Relaxed structures: Cmc21 Ag2GeS3(010) on P63mc ZnO(0001)A

1 cell of Ag2GeS3(010) on 8 of ZnO(0001)A, with [001] along [11-20]; the film is strained by +0.5% and −4.4% in the plane and +2.4% along its normal. The learned potential PET-MAD placed the film on the substrate, for up to three pairs of terminations. DFT then relaxed up to 6 Å on each side of the interface, with the rest of the substrate held and the rest of the film rigid, and the same atoms of each slab alone.

The interface (28 Ag, 14 Ge, 72 O, 42 S and 72 Zn atoms), relaxed in r2SCAN+rVV10:
228
Lattice="6.4641 0 0 0 11.1961 0 0 0 60.48" pbc="T T F"
O 1.612 0.902 6.717
O 6.432 3.749 6.723
O 3.259 3.75 6.721
O 4.845 6.5 6.717
O 0.027 9.348 6.721
O 3.2 9.347 6.723
Zn 4.846 4.667 7.226
Zn 1.614 10.265 7.226
Zn 0.236 2.005 7.299
Zn 2.99 2.005 7.296
Zn 1.613 4.393 7.289
Zn 3.468 7.602 7.299
Zn 6.222 7.603 7.296
Zn 4.845 9.991 7.289
O 3.242 1.861 9.235
O 6.452 1.861 9.239
O 1.615 4.678 9.232
O 0.01 7.459 9.235
O 3.22 7.459 9.239
O 4.848 10.276 9.232
O 4.847 4.666 9.275
O 1.615 10.264 9.275
Zn 1.615 0.912 9.874
Zn 4.846 0.931 9.878
Zn 3.249 3.742 9.873
Zn 6.445 3.743 9.873
Zn 1.614 6.529 9.878
Zn 4.847 6.51 9.874
Zn 0.017 9.341 9.873
Zn 3.213 9.341 9.873
O 1.616 0.933 11.844
O 4.848 0.933 11.844
O 0 3.732 11.844
O 3.232 3.732 11.844
O 1.616 6.531 11.844
O 4.848 6.531 11.844
O 0 9.33 11.844
O 3.232 9.33 11.844
Zn 0 1.866 12.47
Zn 3.232 1.866 12.47
Zn 1.616 4.665 12.47
Zn 4.848 4.665 12.47
Zn 0 7.464 12.47
Zn 3.232 7.464 12.47
Zn 1.616 10.263 12.47
Zn 4.848 10.263 12.47
O 0 1.866 14.445
O 3.232 1.866 14.445
O 1.616 4.665 14.445
O 4.848 4.665 14.445
O 0 7.464 14.445
O 3.232 7.464 14.445
O 1.616 10.263 14.445
O 4.848 10.263 14.445
Zn 1.616 0.933 15.071
Zn 4.848 0.933 15.071
Zn 0 3.732 15.071
Zn 3.232 3.732 15.071
Zn 1.616 6.531 15.071
Zn 4.848 6.531 15.071
Zn 0 9.33 15.071
Zn 3.232 9.33 15.071
O 1.616 0.933 17.046
O 4.848 0.933 17.046
O 0 3.732 17.046
O 3.232 3.732 17.046
O 1.616 6.531 17.046
O 4.848 6.531 17.046
O 0 9.33 17.046
O 3.232 9.33 17.046
Zn 0 1.866 17.672
Zn 3.232 1.866 17.672
Zn 1.616 4.665 17.672
Zn 4.848 4.665 17.672
Zn 0 7.464 17.672
Zn 3.232 7.464 17.672
Zn 1.616 10.263 17.672
Zn 4.848 10.263 17.672
O 0 1.866 19.647
O 3.232 1.866 19.647
O 1.616 4.665 19.647
O 4.848 4.665 19.647
O 0 7.464 19.647
O 3.232 7.464 19.647
O 1.616 10.263 19.647
O 4.848 10.263 19.647
Zn 1.616 0.933 20.272
Zn 4.848 0.933 20.272
Zn 0 3.732 20.272
Zn 3.232 3.732 20.272
Zn 1.616 6.531 20.272
Zn 4.848 6.531 20.272
Zn 0 9.33 20.272
Zn 3.232 9.33 20.272
O 1.616 0.933 22.248
O 4.848 0.933 22.248
O 0 3.732 22.248
O 3.232 3.732 22.248
O 1.616 6.531 22.248
O 4.848 6.531 22.248
O 0 9.33 22.248
O 3.232 9.33 22.248
Zn 0 1.866 22.873
Zn 3.232 1.866 22.873
Zn 1.616 4.665 22.873
Zn 4.848 4.665 22.873
Zn 0 7.464 22.873
Zn 3.232 7.464 22.873
Zn 1.616 10.263 22.873
Zn 4.848 10.263 22.873
O 3.174 1.905 24.811
O 6.462 1.896 24.833
O 4.852 4.587 24.845
O 0.041 7.464 24.834
O 3.199 7.494 24.838
O 4.865 10.243 24.841
O 1.608 4.719 24.883
O 1.646 10.226 24.862
Zn 4.809 0.949 25.335
Zn 4.844 6.525 25.288
Zn 1.597 0.91 25.407
Zn 0.039 3.737 25.521
Zn 3.193 3.741 25.497
Zn 0.01 9.309 25.499
Zn 1.631 6.571 25.617
Zn 3.275 9.321 25.563
O 4.707 1.041 27.243
O 4.81 6.423 27.177
O 1.553 0.901 27.361
O 3.156 3.732 27.515
O 0.018 9.319 27.486
O 0.068 3.715 27.582
O 1.631 6.631 27.616
O 3.34 9.395 27.575
Zn 4.837 4.647 27.824
Zn 3.132 1.842 28.042
Zn 6.385 1.796 27.992
Zn 1.64 10.248 27.967
Zn 4.955 10.435 28.095
Zn 6.33 7.421 28.158
Zn 1.633 4.777 28.281
Zn 3.407 7.468 28.293
O 6.03 0.43 29.386
O 4.961 7.305 29.515
S 2.96 1.044 30.247
Ag 4.946 5.212 30.423
S 2.147 8.506 30.544
S 2.326 4.882 30.607
Ge 5.132 1.007 30.796
Ag 4.847 8.885 30.984
S 5.802 3.037 31.365
Ge 1.837 6.725 31.757
Ag 1.852 2.619 31.94
Ag 1.737 10.662 31.91
S 6.046 6.736 32.227
S 5.668 10.708 32.28
Ag 4.805 2.945 33.658
S 2.793 6.766 33.854
Ge 5.115 6.632 34.259
S 2.37 3.017 34.37
S 2.26 10.592 34.412
Ag 4.685 10.65 34.569
S 5.584 4.8 35.303
S 5.612 8.439 35.348
Ge 1.836 1.236 35.504
Ag 1.624 5.193 35.625
Ag 1.61 8.478 35.627
S 5.979 1.238 35.696
S 2.746 1.238 37.594
Ag 4.851 5.202 37.657
Ag 4.847 8.473 37.659
Ge 5.068 1.236 37.787
S 2.368 5.037 38.002
S 2.365 8.63 38
S 5.592 3.039 38.864
S 5.602 10.632 38.864
Ge 1.836 6.834 39.084
Ag 1.61 2.88 39.207
Ag 1.624 10.791 39.205
S 5.979 6.836 39.276
Ag 4.847 2.875 41.239
S 2.746 6.837 41.174
Ag 4.851 10.8 41.237
Ge 5.068 6.834 41.367
S 2.365 3.032 41.58
S 2.368 10.636 41.582
S 5.602 5.034 42.444
S 5.592 8.637 42.444
Ge 1.836 1.236 42.664
Ag 1.624 5.193 42.785
Ag 1.61 8.478 42.787
S 5.979 1.238 42.856
S 2.746 1.238 44.753
Ag 4.851 5.202 44.817
Ag 4.847 8.473 44.819
Ge 5.068 1.236 44.947
S 2.368 5.037 45.162
S 2.365 8.63 45.16
S 5.592 3.039 46.024
S 5.602 10.632 46.024
Ge 1.836 6.834 46.243
Ag 1.61 2.88 46.367
S 5.979 6.836 46.436
Ag 1.624 10.791 46.365
S 2.746 6.837 48.333
Ag 4.847 2.875 48.399
Ag 4.851 10.8 48.397
Ge 5.068 6.834 48.527
S 2.365 3.032 48.74
S 2.368 10.636 48.742
S 5.655 5.012 49.546
S 5.647 8.658 49.546
Ge 1.809 1.235 49.82
S 5.953 1.242 50.065
Ag 1.653 5.144 50.07
Ag 1.643 8.525 50.072
S 2.664 1.234 51.918
Ag 5.424 5.253 52.002
Ag 5.433 8.42 52.006
Ge 5.032 1.237 52.208
S 2.827 5.058 52.304
S 2.835 8.602 52.299
Ag 1.243 3.249 52.69
Ge 1.704 6.832 52.733
Ag 1.245 10.4 52.684
S 5.415 3.016 53.364
S 5.421 10.657 53.368
S 6.321 6.835 53.782

The strained slab of Cmc21 Ag2GeS3(010) alone (28 Ag, 14 Ge and 42 S atoms), relaxed in r2SCAN+rVV10:
84
Lattice="6.4641 0 0 0 11.1961 0 0 0 38.4" pbc="T T F"
S 3.087 1.26 7.416
S 2.201 5.079 7.844
S 2.201 8.643 7.848
Ge 4.92 1.258 8.495
Ag 4.497 4.848 8.523
Ag 4.501 8.859 8.517
S 6.08 3.025 8.892
S 6.083 10.686 8.877
Ge 1.826 6.86 9.008
Ag 2.223 2.861 9.195
Ag 2.224 10.863 9.202
S 5.913 6.856 9.308
Ag 4.882 2.959 11.113
S 2.725 6.861 11.147
Ag 4.886 10.762 11.097
Ge 5.053 6.86 11.399
S 2.419 3.083 11.664
S 2.425 10.631 11.669
S 5.593 5.045 12.467
S 5.586 8.679 12.464
Ge 1.844 1.259 12.688
Ag 1.632 5.216 12.81
Ag 1.619 8.501 12.812
S 5.987 1.262 12.881
S 2.754 1.262 14.778
Ag 4.859 5.225 14.841
Ag 4.855 8.496 14.843
Ge 5.076 1.259 14.971
S 2.376 5.061 15.186
S 2.373 8.653 15.184
S 5.601 3.062 16.048
S 5.611 10.655 16.048
Ge 1.844 6.857 16.268
Ag 1.619 2.903 16.392
Ag 1.632 10.815 16.39
S 5.987 6.859 16.46
Ag 4.855 2.898 18.423
S 2.754 6.86 18.358
Ag 4.859 10.823 18.421
Ge 5.076 6.857 18.551
S 2.373 3.055 18.764
S 2.376 10.659 18.766
S 5.611 5.057 19.628
S 5.601 8.66 19.628
Ge 1.844 1.259 19.848
S 5.987 1.262 20.04
Ag 1.632 5.216 19.97
Ag 1.619 8.501 19.972
S 2.754 1.262 21.938
Ag 4.859 5.225 22.001
Ag 4.855 8.496 22.003
Ge 5.076 1.259 22.131
S 2.376 5.061 22.346
S 2.373 8.653 22.344
S 5.601 3.062 23.208
S 5.611 10.655 23.208
Ge 1.844 6.857 23.428
Ag 1.632 10.815 23.549
Ag 1.619 2.903 23.551
S 5.987 6.859 23.62
S 2.754 6.86 25.518
Ag 4.855 2.898 25.583
Ag 4.859 10.823 25.581
Ge 5.076 6.857 25.711
S 2.373 3.055 25.924
S 2.376 10.659 25.926
S 5.664 5.035 26.73
S 5.655 8.681 26.73
Ge 1.817 1.258 27.005
S 5.961 1.265 27.25
Ag 1.662 5.167 27.255
Ag 1.651 8.548 27.257
S 2.672 1.257 29.102
Ag 5.432 5.276 29.187
Ag 5.441 8.443 29.191
Ge 5.04 1.26 29.392
S 2.836 5.081 29.488
S 2.843 8.625 29.483
Ag 1.251 3.272 29.874
Ge 1.712 6.856 29.917
Ag 1.253 10.423 29.868
S 5.423 3.039 30.548
S 5.429 10.68 30.552
S 6.329 6.858 30.967

The interface (28 Ag, 14 Ge, 72 O, 42 S and 72 Zn atoms), relaxed in r2SCAN+rVV10:
228
Lattice="6.4641 0 0 0 11.1961 0 0 0 60.48" pbc="T T F"
Zn 4.85 2.807 6.609
Zn 1.618 8.405 6.609
O 4.848 1.047 7.437
O 3.324 3.684 7.443
O 6.367 3.687 7.443
O 1.616 6.645 7.437
O 0.092 9.282 7.443
O 3.135 9.285 7.443
O 1.618 0.937 7.522
O 4.85 6.535 7.522
Zn 1.617 4.67 7.843
Zn 4.849 10.268 7.843
Zn 0.111 1.802 8.213
Zn 3.121 1.805 8.214
Zn 4.845 4.796 8.221
Zn 3.343 7.4 8.213
Zn 6.353 7.403 8.214
Zn 1.613 10.394 8.221
O 1.618 4.664 9.916
O 4.85 10.262 9.916
O 3.228 1.867 10.163
O 6.459 1.868 10.157
O 4.848 4.662 10.164
O 3.226 7.466 10.157
O 6.46 7.465 10.163
O 1.615 10.26 10.164
Zn 4.846 0.889 10.708
Zn 0.039 3.752 10.71
Zn 3.193 3.751 10.712
Zn 1.614 6.487 10.708
Zn 6.425 9.35 10.712
Zn 3.271 9.35 10.71
Zn 1.614 0.933 10.752
Zn 4.846 6.531 10.752
O 1.616 0.933 12.695
O 4.848 0.933 12.695
O 0 3.732 12.695
O 3.232 3.732 12.695
O 1.616 6.531 12.695
O 4.848 6.531 12.695
O 0 9.33 12.695
O 3.232 9.33 12.695
Zn 0 1.866 13.32
Zn 3.232 1.866 13.32
Zn 1.616 4.665 13.32
Zn 4.848 4.665 13.32
Zn 0 7.464 13.32
Zn 3.232 7.464 13.32
Zn 1.616 10.263 13.32
Zn 4.848 10.263 13.32
O 0 1.866 15.296
O 3.232 1.866 15.296
O 1.616 4.665 15.296
O 4.848 4.665 15.296
O 0 7.464 15.296
O 3.232 7.464 15.296
O 1.616 10.263 15.296
O 4.848 10.263 15.296
Zn 1.616 0.933 15.921
Zn 4.848 0.933 15.921
Zn 0 3.732 15.921
Zn 3.232 3.732 15.921
Zn 1.616 6.531 15.921
Zn 4.848 6.531 15.921
Zn 0 9.33 15.921
Zn 3.232 9.33 15.921
O 1.616 0.933 17.896
O 4.848 0.933 17.896
O 0 3.732 17.896
O 3.232 3.732 17.896
O 1.616 6.531 17.896
O 4.848 6.531 17.896
O 0 9.33 17.896
O 3.232 9.33 17.896
Zn 0 1.866 18.522
Zn 3.232 1.866 18.522
Zn 1.616 4.665 18.522
Zn 4.848 4.665 18.522
Zn 0 7.464 18.522
Zn 3.232 7.464 18.522
Zn 1.616 10.263 18.522
Zn 4.848 10.263 18.522
O 0 1.866 20.497
O 3.232 1.866 20.497
O 1.616 4.665 20.497
O 4.848 4.665 20.497
O 0 7.464 20.497
O 3.232 7.464 20.497
O 1.616 10.263 20.497
O 4.848 10.263 20.497
Zn 1.616 0.933 21.123
Zn 4.848 0.933 21.123
Zn 0 3.732 21.123
Zn 3.232 3.732 21.123
Zn 1.616 6.531 21.123
Zn 4.848 6.531 21.123
Zn 0 9.33 21.123
Zn 3.232 9.33 21.123
O 1.616 0.933 23.098
O 4.848 0.933 23.098
O 0 3.732 23.098
O 3.232 3.732 23.098
O 1.616 6.531 23.098
O 4.848 6.531 23.098
O 0 9.33 23.098
O 3.232 9.33 23.098
Zn 0 1.866 23.724
Zn 3.232 1.866 23.724
Zn 1.616 4.665 23.724
Zn 4.848 4.665 23.724
Zn 0 7.464 23.724
Zn 3.232 7.464 23.724
Zn 1.616 10.263 23.724
Zn 4.848 10.263 23.724
O 6.441 1.824 25.677
O 3.211 1.905 25.695
O 4.865 4.642 25.688
O 1.601 4.666 25.688
O 3.197 7.425 25.716
O 6.457 7.479 25.701
O 4.866 10.247 25.655
O 1.666 10.26 25.684
Zn 1.609 0.928 26.27
Zn 4.81 0.887 26.331
Zn 0.021 3.688 26.341
Zn 3.219 3.779 26.345
Zn 4.853 6.511 26.252
Zn 1.559 6.495 26.384
Zn 3.292 9.329 26.353
Zn 0.006 9.38 26.366
O 4.691 0.932 28.24
O 1.612 0.938 28.292
O 6.443 3.541 28.261
O 3.311 3.822 28.318
O 4.841 6.486 28.266
O 3.326 9.227 28.29
O 0.184 9.387 28.269
O 1.501 6.534 28.392
Zn 3.176 7.402 28.575
Zn 3.2 1.951 28.669
Zn 1.803 10.249 28.696
Zn 6.336 1.681 28.758
Zn 4.98 4.629 28.847
Zn 6.362 7.604 28.754
Ag 1.642 4.586 29.603
S 5.959 0.879 31.014
S 5.644 8.272 31.037
S 5.888 4.612 31.087
Ag 1.636 8.215 31.32
S 2.697 10.448 31.253
S 2.468 2.924 31.35
Ge 1.48 1.023 31.797
Ge 5.266 6.416 32.077
S 2.916 6.268 32.187
Ag 4.677 2.667 32.443
Ag 4.81 10.268 32.526
Ag 2.073 10.29 33.821
Ag 2.024 2.543 33.932
S 6.252 6.428 34.16
Ge 2.109 6.396 34.284
S 5.98 2.64 34.566
S 6.058 10.198 34.612
S 2.662 8.246 35.317
S 2.667 4.582 35.365
Ge 5.384 0.823 35.602
Ag 5.171 4.78 35.724
Ag 5.158 8.065 35.726
S 3.063 0.825 35.794
S 6.294 0.825 37.692
Ag 1.935 4.788 37.755
Ag 1.93 8.06 37.757
Ge 2.152 0.823 37.885
S 5.915 4.624 38.1
S 5.913 8.217 38.098
S 2.676 2.626 38.962
S 2.686 10.219 38.962
Ge 5.384 6.421 39.182
Ag 5.158 2.467 39.306
Ag 5.171 10.378 39.303
S 3.063 6.423 39.374
Ag 1.93 2.462 41.337
S 6.294 6.423 41.272
Ag 1.935 10.387 41.335
Ge 2.152 6.421 41.465
S 5.913 2.619 41.678
S 5.915 10.222 41.68
S 2.686 4.621 42.542
S 2.676 8.224 42.542
Ge 5.384 0.823 42.762
Ag 5.171 4.78 42.883
Ag 5.158 8.065 42.885
S 3.063 0.825 42.954
S 6.294 0.825 44.852
Ag 1.935 4.788 44.915
Ag 1.93 8.06 44.917
Ge 2.152 0.823 45.045
S 5.915 4.624 45.26
S 5.913 8.217 45.258
S 2.676 2.626 46.122
S 2.686 10.219 46.122
Ge 5.384 6.421 46.342
Ag 5.158 2.467 46.465
S 3.063 6.423 46.534
Ag 5.171 10.378 46.463
S 6.294 6.423 48.432
Ag 1.93 2.462 48.497
Ag 1.935 10.387 48.495
Ge 2.152 6.421 48.625
S 5.913 2.619 48.838
S 5.915 10.222 48.84
S 2.739 4.599 49.644
S 2.73 8.244 49.644
Ge 5.357 0.822 49.918
S 3.037 0.829 50.164
Ag 5.201 4.731 50.169
Ag 5.191 8.111 50.171
S 6.211 0.82 52.016
Ag 2.507 4.839 52.101
Ag 2.517 8.006 52.105
Ge 2.115 0.824 52.306
S 6.375 4.645 52.402
S 6.383 8.188 52.397
Ag 4.791 2.835 52.788
Ge 5.252 6.419 52.831
Ag 4.793 9.987 52.782
S 2.498 2.603 53.462
S 2.505 10.244 53.466
S 3.405 6.421 53.881
